Relaxed structures: P-3m1 TiS2(0001) on Fd-3m ZnGa2O4(111)

6 cells of TiS2(0001) on 2 of ZnGa2O4(111), with [1-100] along [1-10]; the film is strained by −0.4% and −0.4% in the plane and +0.7% along its normal. The learned potential PET-MAD placed the film on the substrate, for up to three pairs of terminations. DFT then relaxed up to 6 Å on each side of the interface, with the rest of the substrate held and the rest of the film rigid, and the same atoms of each slab alone.

The interface (32 Ga, 64 O, 48 S, 24 Ti and 16 Zn atoms), relaxed in r2SCAN+rVV10:
184
Lattice="-2.9424 5.0964 0 -8.8272 -5.0964 0 0 0 56" pbc="T T F"
Ga -5.886 3.393 7.601
Zn -5.973 -3.449 8.301
Zn -2.861 1.744 8.335
O -2.982 -0.127 8.445
O -7.248 2.604 8.463
O -4.54 2.577 8.454
O -7.443 -2.467 8.62
O -8.798 -0.116 8.622
O -10.18 -2.481 8.664
O -5.845 0.022 8.77
O -0.044 -0.025 8.753
Ga -8.789 -3.37 9.612
Ga -7.383 -0.867 9.594
Ga -10.254 -0.83 9.61
Ga -4.491 -0.826 9.797
Ga -5.906 1.618 9.797
Ga -4.317 4.302 9.826
O -2.935 -1.694 10.644
O -8.808 -1.688 10.751
O -7.503 -4.332 10.889
O -5.855 -1.556 10.926
O -7.217 0.804 10.928
O -4.504 0.796 10.905
O -1.366 0.766 10.929
O -2.961 3.531 10.93
Zn -5.932 -3.425 11.556
Zn -2.898 1.725 11.591
Ga -8.792 -5.076 12.132
Ga -5.921 -0.02 12.158
Zn -8.835 -1.703 12.679
Zn -2.934 -1.694 12.738
O -8.827 -3.553 13.408
O -10.433 -0.772 13.408
O -7.222 -0.772 13.408
O -4.548 -0.772 13.408
O -1.337 -0.772 13.408
O -5.885 1.544 13.408
O -5.885 -3.398 13.518
O -2.942 1.699 13.518
Ga -7.356 -4.247 14.554
Ga -5.885 -1.699 14.554
Ga -7.356 0.849 14.554
Ga -4.414 0.849 14.554
Ga -1.471 0.849 14.554
Ga -2.942 3.398 14.554
O -5.885 0 15.591
O 0 0 15.591
O -7.222 -2.626 15.701
O -4.548 -2.626 15.701
O -8.827 0.155 15.701
O -2.942 0.155 15.701
O -4.279 2.471 15.701
O -1.606 2.471 15.701
Zn -8.827 -1.699 16.356
Zn -2.942 -1.699 16.356
Ga -5.885 -3.398 16.957
Ga -2.942 1.699 16.957
Zn -5.885 0 17.558
Zn 0 0 17.558
O -7.222 -4.169 18.213
O -5.885 -1.854 18.213
O -7.49 0.927 18.213
O -4.279 0.927 18.213
O -1.605 0.927 18.213
O -2.942 3.243 18.213
O -8.827 -1.699 18.323
O -2.942 -1.699 18.323
Ga -7.356 -2.548 19.359
Ga -4.414 -2.548 19.359
Ga -8.827 0 19.359
Ga -2.942 0 19.359
Ga -4.414 2.548 19.359
Ga -1.471 2.548 19.359
O -5.885 -3.398 20.396
O -2.942 1.699 20.396
O -8.827 -3.243 20.506
O -10.164 -0.927 20.506
O -7.49 -0.927 20.506
O -4.279 -0.927 20.506
O -1.605 -0.927 20.506
O -5.885 1.854 20.506
Zn -8.823 -5.094 21.221
Zn -5.89 -0.003 21.161
Ga -2.916 -1.683 21.746
Ga -8.858 -1.717 21.776
Zn -5.925 -3.42 22.337
Zn -2.906 1.72 22.361
O -10.155 -2.464 23.037
O -7.485 -2.472 22.995
O -4.308 -2.487 22.975
O -8.827 -0.149 22.995
O -2.949 -0.146 22.989
O -4.544 2.617 22.989
O -5.888 -0.002 23.176
O -0.011 -0.003 23.173
Ga -7.417 -0.884 24.093
Ga -4.362 -0.873 24.095
Ga -5.879 1.756 24.094
Ga -8.836 -3.413 24.286
Ga -10.318 -0.847 24.284
Ga -1.464 -0.841 24.274
O -2.979 -1.72 25.138
O -8.792 -1.677 25.183
O -7.439 -4.295 25.254
O -5.874 -1.558 25.339
O -7.227 0.789 25.338
O -4.542 0.775 25.336
O -1.396 0.789 25.284
O -2.962 3.5 25.279
Zn -2.907 1.725 25.742
Zn -8.869 1.673 25.792
Ga -5.887 -0.001 26.305
S -8.871 -1.669 28.235
S -0.068 0.017 28.219
S -5.899 -3.402 28.322
S -3.022 1.696 28.275
S -5.938 3.36 28.336
S -5.913 -0.02 28.491
Ti -2.006 3.439 29.618
Ti -7.96 -3.389 29.653
Ti -1.984 0.005 29.677
Ti -4.862 -1.795 29.847
Ti -8.009 -0.068 29.792
Ti -4.883 1.787 29.824
S -6.928 -1.735 31.125
S -9.916 0.002 31.122
S -3.939 0.004 31.148
S -1.044 1.711 31.077
S -3.914 3.441 31.141
S -6.892 1.63 31.189
S -5.926 -3.414 34.063
S -8.868 -1.716 34.063
S -2.984 -1.716 34.063
S -5.926 -0.017 34.063
S -0.041 -0.017 34.063
S -2.984 1.682 34.063
Ti -7.887 -3.415 35.478
Ti -4.944 -1.716 35.478
Ti -7.887 -0.017 35.478
Ti -2.002 -0.017 35.478
Ti -4.944 1.682 35.478
Ti -2.002 3.381 35.478
S -6.907 -1.716 36.892
S -9.85 -0.017 36.892
S -3.965 -0.017 36.892
S -6.907 1.682 36.892
S -1.023 1.682 36.892
S -3.965 3.381 36.892
S -5.926 -3.414 39.826
S -8.868 -1.716 39.826
S -2.984 -1.716 39.826
S -5.926 -0.017 39.826
S -0.041 -0.017 39.826
S -2.984 1.682 39.826
Ti -7.887 -3.415 41.241
Ti -4.944 -1.716 41.241
Ti -7.887 -0.017 41.241
Ti -2.002 -0.017 41.241
Ti -4.944 1.682 41.241
Ti -2.002 3.381 41.241
S -6.907 -1.716 42.655
S -9.85 -0.017 42.655
S -3.965 -0.017 42.655
S -6.907 1.682 42.655
S -1.023 1.682 42.655
S -3.965 3.381 42.655
S -5.93 -3.417 45.569
S -8.872 -1.718 45.569
S -2.987 -1.718 45.569
S -5.93 -0.019 45.569
S -0.045 -0.019 45.569
S -2.987 1.679 45.569
Ti -7.892 -3.425 46.98
Ti -4.95 -1.726 46.98
Ti -7.892 -0.027 46.98
Ti -2.007 -0.027 46.98
Ti -4.95 1.672 46.98
Ti -2.007 3.37 46.98
S -6.912 -1.719 48.397
S -9.854 -0.02 48.397
S -3.969 -0.02 48.397
S -6.912 1.678 48.397
S -1.027 1.678 48.397
S -3.969 3.377 48.397

The strained slab of P-3m1 TiS2(0001) alone (48 S and 24 Ti atoms), relaxed in r2SCAN+rVV10:
72
Lattice="-2.9424 5.0964 0 -8.8272 -5.0964 0 0 0 33.6" pbc="T T F"
S -5.932 -3.406 6.76
S -8.874 -1.707 6.76
S -2.989 -1.707 6.76
S -5.932 -0.008 6.76
S -0.047 -0.008 6.76
S -2.989 1.691 6.76
Ti -7.891 -3.406 8.177
Ti -4.948 -1.707 8.177
Ti -7.891 -0.008 8.177
Ti -2.006 -0.008 8.177
Ti -4.948 1.69 8.177
Ti -2.006 3.389 8.177
S -6.911 -1.706 9.586
S -9.854 -0.007 9.586
S -3.969 -0.007 9.586
S -6.911 1.692 9.586
S -1.027 1.692 9.586
S -3.969 3.39 9.586
S -5.932 -3.41 12.506
S -8.874 -1.711 12.506
S -2.989 -1.711 12.506
S -5.932 -0.012 12.506
S -0.047 -0.012 12.506
S -2.989 1.687 12.506
Ti -7.892 -3.41 13.921
Ti -4.95 -1.711 13.921
Ti -7.892 -0.012 13.921
Ti -2.007 -0.012 13.921
Ti -4.95 1.687 13.921
Ti -2.007 3.385 13.921
S -6.913 -1.711 15.335
S -9.855 -0.012 15.335
S -3.971 -0.012 15.335
S -6.913 1.686 15.335
S -1.028 1.687 15.335
S -3.971 3.385 15.335
S -5.932 -3.41 18.269
S -8.874 -1.711 18.269
S -2.989 -1.711 18.269
S -5.932 -0.012 18.269
S -0.047 -0.012 18.269
S -2.989 1.687 18.269
Ti -7.892 -3.41 19.684
Ti -4.95 -1.711 19.684
Ti -7.892 -0.012 19.684
Ti -2.007 -0.012 19.684
Ti -4.95 1.687 19.684
Ti -2.007 3.385 19.684
S -6.913 -1.711 21.098
S -9.855 -0.012 21.098
S -3.971 -0.012 21.098
S -6.913 1.686 21.098
S -1.028 1.687 21.098
S -3.971 3.385 21.098
S -5.936 -3.412 24.012
S -8.878 -1.713 24.012
S -2.993 -1.713 24.012
S -5.936 -0.014 24.012
S -0.051 -0.015 24.012
S -2.993 1.684 24.012
Ti -7.898 -3.42 25.423
Ti -4.955 -1.721 25.423
Ti -7.898 -0.022 25.423
Ti -2.013 -0.022 25.423
Ti -4.955 1.676 25.423
Ti -2.013 3.375 25.423
S -6.917 -1.714 26.84
S -9.86 -0.016 26.84
S -3.975 -0.016 26.84
S -6.917 1.683 26.84
S -1.032 1.683 26.84
S -3.975 3.382 26.84
